Relaxed structures from a DFT study of the aqueous equilibrium [PdCl2(H2O)2] ⇌ [PdCl2(OH)(H2O)]⁻ + H⁺

They can include metastable forms and fragments. Learned potentials proposed many of the starting structures.

A dissolved species (2 Cl, 4 H, 2 O and 1 Pd atoms, singlet), relaxed in B3LYP-D4 in a continuum of water:
9
pbc="F F F"
Pd -0.572 0.092 -0.424
Cl -2.463 1.37 -0.253
Cl -1.178 -0.798 -2.444
O 1.18 -1.088 -0.454
O 0.098 0.906 1.408
H 1.985 -0.54 -0.444
H 0.304 0.214 2.063
H -0.59 1.459 1.82
H 1.236 -1.616 -1.271

A dissolved species (2 Cl, 4 H, 2 O and 1 Pd atoms, singlet), relaxed in B3LYP-D4 in a continuum of water:
9
pbc="F F F"
Pd -0.129 -0.458 0.566
Cl -0.104 -2.741 0.73
Cl -1.285 -0.187 2.524
O 0.978 -0.609 -1.228
O -0.054 1.644 0.35
H 1.059 -1.537 -1.515
H 0.545 -0.144 -1.967
H -0.579 2.091 1.038
H -0.43 1.942 -0.498

A dissolved species (2 Cl, 4 H, 2 O and 1 Pd atoms, singlet), relaxed in B3LYP-D4 in a continuum of water:
9
pbc="F F F"
Pd -0.033 -0.122 0.102
Cl -2.003 0.984 0.667
Cl 1.946 -1.198 -0.49
O -1.045 -1.153 -1.358
O 0.952 0.824 1.638
H -0.498 -1.318 -2.148
H -1.831 -0.667 -1.669
H 0.609 1.721 1.806
H 1.903 0.929 1.451

A dissolved species (2 Cl, 4 H, 2 O and 1 Pd atoms, singlet), relaxed in B3LYP-D4 in a continuum of water:
9
pbc="F F F"
Pd 0.001 0.002 -0.004
Cl -0.491 -1.533 1.676
Cl 0.492 1.539 -1.683
O 1.63 0.66 1.063
O -1.628 -0.655 -1.069
H 1.489 0.614 2.026
H -1.866 -1.573 -0.842
H 1.845 1.591 0.866
H -1.474 -0.645 -2.032

A dissolved species with 12 outer waters (2 Cl, 28 H, 14 O and 1 Pd atoms, singlet), relaxed in B3LYP-D4 in a continuum of water:
45
pbc="F F F"
Pd 1.546 -1.426 1.1
Cl 2.671 -3.385 1.599
Cl 0.583 -1.361 3.208
O 2.402 -1.443 -0.811
O 0.497 0.261 0.493
H 1.685 -1.834 -1.403
H 2.519 -0.504 -1.101
H 0.077 0.787 1.235
H -0.241 -0.014 -0.147
O -3.182 1.221 1.892
H -3.237 0.36 1.409
H -3.532 1.881 1.274
O -1.744 -3.09 1.707
H -1.104 -2.594 2.254
H -1.18 -3.573 1.061
O 0.355 -2.495 -2.102
H 0.185 -3.229 -1.469
H -0.313 -1.808 -1.867
O 0.923 2.342 -3.383
H 1.262 1.93 -4.192
H 1.474 1.966 -2.65
O 2.299 1.281 -1.279
H 1.569 1.107 -0.641
H 2.877 1.91 -0.78
O -3.243 -1.179 0.539
H -2.735 -1.92 0.971
H -4.108 -1.547 0.305
O 0.029 -4.377 -0.052
H 0.871 -4.279 0.438
H -0.074 -5.329 -0.202
O -1.304 -0.471 -1.233
H -1.523 0.294 -1.825
H -2.116 -0.703 -0.721
O -1.672 1.637 -2.898
H -2.085 2.403 -2.47
H -0.74 1.919 -3.087
O -0.582 1.634 2.472
H -0.383 1.01 3.192
H -1.557 1.532 2.292
O 3.556 3.006 0.446
H 2.743 3.251 0.953
H 3.893 3.843 0.092
O 1.269 3.653 1.87
H 0.775 4.368 1.44
H 0.595 2.966 2.072

A dissolved species (2 Cl, 3 H, 2 O and 1 Pd atoms, charge -1, singlet), relaxed in B3LYP-D4 in a continuum of water:
8
pbc="F F F"
Pd -0.29 0.27 0.017
Cl 0.177 0.104 -2.275
Cl -0.703 0.378 2.338
O 0.744 -1.549 0.375
O -1.293 1.941 -0.295
H -1.235 2.092 -1.252
H 1.077 -1.584 1.289
H 1.524 -1.652 -0.197

A dissolved species (2 Cl, 3 H, 2 O and 1 Pd atoms, charge -1, singlet), relaxed in B3LYP-D4 in a continuum of water:
8
pbc="F F F"
Pd -0.287 -0.137 0.496
Cl -1.645 0.461 2.262
Cl 0.648 -2.021 1.563
O -0.963 1.425 -0.556
O 0.895 -0.618 -1.213
H -1.583 1.903 0.016
H 1.642 -1.191 -0.962
H 1.294 0.178 -1.606

A dissolved species (2 Cl, 1 H, 1 O and 1 Pd atoms, charge -1, singlet), relaxed in B3LYP-D4 in a continuum of water:
5
pbc="F F F"
Pd -0.262 -0.405 0.479
Cl -1.56 -2.341 0.468
Cl -0.09 -0.079 -1.779
O 0.818 1.202 0.831
H 1.094 1.624 0.001

A dissolved species (2 Cl, 1 H, 1 O and 1 Pd atoms, charge -1, singlet), relaxed in B3LYP-D4 in a continuum of water:
5
pbc="F F F"
Pd -0.087 -0.707 -0.354
Cl -0.39 -0.352 -2.636
Cl 0.182 -1.327 1.863
O 0.083 1.182 0.082
H 0.211 1.204 1.045

A dissolved species with 12 outer waters (2 Cl, 27 H, 14 O and 1 Pd atoms, charge -1, singlet), relaxed in B3LYP-D4 in a continuum of water:
44
pbc="F F F"
Pd 0.321 0.356 0.393
Cl 1.741 1.142 -1.321
Cl -1.069 -0.332 2.189
O 1.472 -1.356 0.664
O -0.881 1.931 0.191
H -0.557 2.515 -0.524
H 2.071 -1.188 1.457
H 2.051 -1.568 -0.123
O -0.561 -0.268 -3.159
H -1.322 -0.01 -2.587
H 0.19 0.207 -2.755
O 0.44 -2.815 -2.663
H 0.06 -3.074 -1.79
H 0.019 -1.946 -2.864
O 2.421 1.988 2.855
H 2.775 2.432 3.639
H 1.529 2.394 2.71
O -0.025 3.188 2.402
H -0.405 2.738 1.593
H -0.637 2.966 3.119
O -2.85 -1.796 0.018
H -3.692 -2.195 0.287
H -2.497 -1.366 0.826
O -2.565 2.621 -3.361
H -2.717 1.84 -2.786
H -2.375 2.252 -4.237
O -0.276 3.628 -2.117
H 0.452 3.01 -2.298
H -1.046 3.273 -2.621
O -2.611 0.608 -1.449
H -2.044 1.09 -0.788
H -2.855 -0.235 -1.011
O 2.802 -1.972 -1.578
H 1.994 -2.306 -2.053
H 2.918 -1.067 -1.913
O 2.848 -0.743 2.821
H 2.226 -1.137 3.474
H 2.681 0.23 2.868
O 0.783 -1.808 4.362
H 0.731 -2.771 4.268
H 0.139 -1.46 3.711
O -0.471 -3.357 -0.099
H -1.345 -2.912 -0.08
H 0.138 -2.724 0.331

A dissolved species with 12 outer waters (2 Cl, 27 H, 14 O and 1 Pd atoms, charge -1, singlet), relaxed in B3LYP-D4 in a continuum of water:
44
pbc="F F F"
Pd 1.639 0.353 -0.047
Cl 2.455 1.127 -2.117
Cl 0.975 -0.257 2.141
O 3.155 -1.093 0.006
O 0.157 1.67 -0.102
H -0.186 1.697 -1.018
H 2.861 -1.867 0.547
H 3.288 -1.463 -0.915
O 2.016 -3.107 1.466
H 2.465 -3.809 1.963
H 1.666 -2.483 2.131
O 0.209 2.606 3.485
H 0.056 3.177 2.689
H 0.607 1.795 3.114
O 3.381 -2.065 -2.473
H 3.385 -1.217 -2.947
H 2.471 -2.425 -2.623
O -0.169 -3.37 -0.322
H -0.851 -2.699 -0.078
H 0.552 -3.294 0.337
O 0.797 -2.923 -2.766
H 0.419 -3.107 -1.859
H 0.614 -3.712 -3.298
O -2.262 1.412 3.687
H -1.386 1.872 3.721
H -2.158 0.635 4.256
O 0.21 -0.42 -3.789
H 0.309 -1.338 -3.445
H 0.985 0.047 -3.415
O -0.226 3.985 1.145
H 0.01 3.161 0.632
H -1.2 4.031 1.04
O -2.275 -1.652 0.14
H -2.935 -2.091 0.697
H -2.253 -0.712 0.459
O -2.185 0.96 0.934
H -1.253 1.18 0.632
H -2.172 1.014 1.917
O -1.393 1.439 -2.51
H -0.916 0.725 -2.996
H -1.406 2.188 -3.124
O -3.009 3.6 0.634
H -3.619 3.798 1.36
H -2.828 2.631 0.713
